Relaxed crystal structures

Rh3Zn4 (R-3), relaxed in r2SCAN:
{"group": "R-3", "cell": {"a": 11.204, "c": 5.166}, "sites": [["Rh", "18f", 0.0478, 0.2312, 0.1807], ["Zn", "3a", 0, 0, 0], ["Zn", "3b", 0, 0, 0.5], ["Zn", "18f", 0.0502, 0.2471, 0.6754]]}

Nd4Hg3 (R-3), relaxed in r2SCAN:
{"group": "R-3", "cell": {"a": 14.487, "c": 6.58}, "sites": [["Nd", "3a", 0, 0, 0], ["Nd", "3b", 0, 0, 0.5], ["Nd", "18f", 0.0529, 0.2528, 0.1696], ["Hg", "18f", 0.0477, 0.2241, 0.6831]]}

Er3Tl4 (R-3), relaxed in r2SCAN:
{"group": "R-3", "cell": {"a": 14.045, "c": 6.401}, "sites": [["Er", "18f", 0.0469, 0.2184, 0.2195], ["Tl", "3a", 0, 0, 0], ["Tl", "3b", 0, 0, 0.5], ["Tl", "18f", 0.0536, 0.2589, 0.6976]]}

Nd4Cd3 (R-3), relaxed in r2SCAN:
{"group": "R-3", "cell": {"a": 14.599, "c": 6.662}, "sites": [["Nd", "3a", 0, 0, 0], ["Nd", "3b", 0, 0, 0.5], ["Nd", "18f", 0.0513, 0.2494, 0.171], ["Cd", "18f", 0.0484, 0.229, 0.6785]]}

ErTl (Cmcm), relaxed in r2SCAN:
{"group": "Cmcm", "cell": {"a": 4.504, "b": 11.285, "c": 4.31}, "sites": [["Er", "4c", 0, 0.1328, 0.25], ["Tl", "4c", 0, 0.4064, 0.25]]}
